Relaxed crystal structures

Tl2MgCl4 (I4/mmm), relaxed in r2SCAN+rVV10:
{"group": "I4/mmm", "cell": {"a": 4.899, "c": 15.819}, "sites": [["Tl", "4e", 0, 0, 0.3557], ["Mg", "2a", 0, 0, 0], ["Cl", "4c", 0, 0.5, 0], ["Cl", "4e", 0, 0, 0.1583]]}

Tl2MgBr4 (I4/mmm), relaxed in r2SCAN+rVV10:
{"group": "I4/mmm", "cell": {"a": 5.199, "c": 16.408}, "sites": [["Tl", "4e", 0, 0, 0.3584], ["Mg", "2a", 0, 0, 0], ["Br", "4c", 0, 0.5, 0], ["Br", "4e", 0, 0, 0.1628]]}

Tl2MgBr2Cl2 (I4/mmm), relaxed in r2SCAN+rVV10:
{"group": "I4/mmm", "cell": {"a": 4.904, "c": 16.621}, "sites": [["Tl", "4e", 0, 0, 0.3589], ["Mg", "2a", 0, 0, 0], ["Cl", "4c", 0, 0.5, 0], ["Br", "4e", 0, 0, 0.1625]]}

Tl2MgI2Cl2 (I4/mmm), relaxed in r2SCAN+rVV10:
{"group": "I4/mmm", "cell": {"a": 4.954, "c": 17.662}, "sites": [["Tl", "4e", 0, 0, 0.3654], ["Mg", "2a", 0, 0, 0], ["Cl", "4c", 0, 0.5, 0], ["I", "4e", 0, 0, 0.1676]]}

MgIn2Cl4 (I4/mmm), relaxed in r2SCAN+rVV10:
{"group": "I4/mmm", "cell": {"a": 4.9, "c": 15.725}, "sites": [["In", "4e", 0, 0, 0.3549], ["Mg", "2a", 0, 0, 0], ["Cl", "4c", 0, 0.5, 0], ["Cl", "4e", 0, 0, 0.1592]]}

Tl2MgF4 (I4/mmm), relaxed in r2SCAN+rVV10:
{"group": "I4/mmm", "cell": {"a": 3.978, "c": 14.062}, "sites": [["Tl", "4e", 0, 0, 0.3478], ["Mg", "2a", 0, 0, 0], ["F", "4c", 0, 0.5, 0], ["F", "4e", 0, 0, 0.1403]]}

Cs2MgH4 (I4/mmm), relaxed in r2SCAN+rVV10:
{"group": "I4/mmm", "cell": {"a": 4.253, "c": 14.628}, "sites": [["Cs", "4e", 0, 0, 0.3514], ["Mg", "2a", 0, 0, 0], ["H", "4c", 0, 0.5, 0], ["H", "4e", 0, 0, 0.1322]]}

MgIn2F4 (I4/mmm), relaxed in r2SCAN+rVV10:
{"group": "I4/mmm", "cell": {"a": 3.918, "c": 14.575}, "sites": [["In", "4e", 0, 0, 0.349], ["Mg", "2a", 0, 0, 0], ["F", "4c", 0, 0.5, 0], ["F", "4e", 0, 0, 0.1349]]}

Tl2MgCl2F2 (I4/mmm), relaxed in r2SCAN+rVV10:
{"group": "I4/mmm", "cell": {"a": 4.275, "c": 15.682}, "sites": [["Tl", "4e", 0, 0, 0.3691], ["Mg", "2a", 0, 0, 0], ["F", "4c", 0, 0.5, 0], ["Cl", "4e", 0, 0, 0.1601]]}
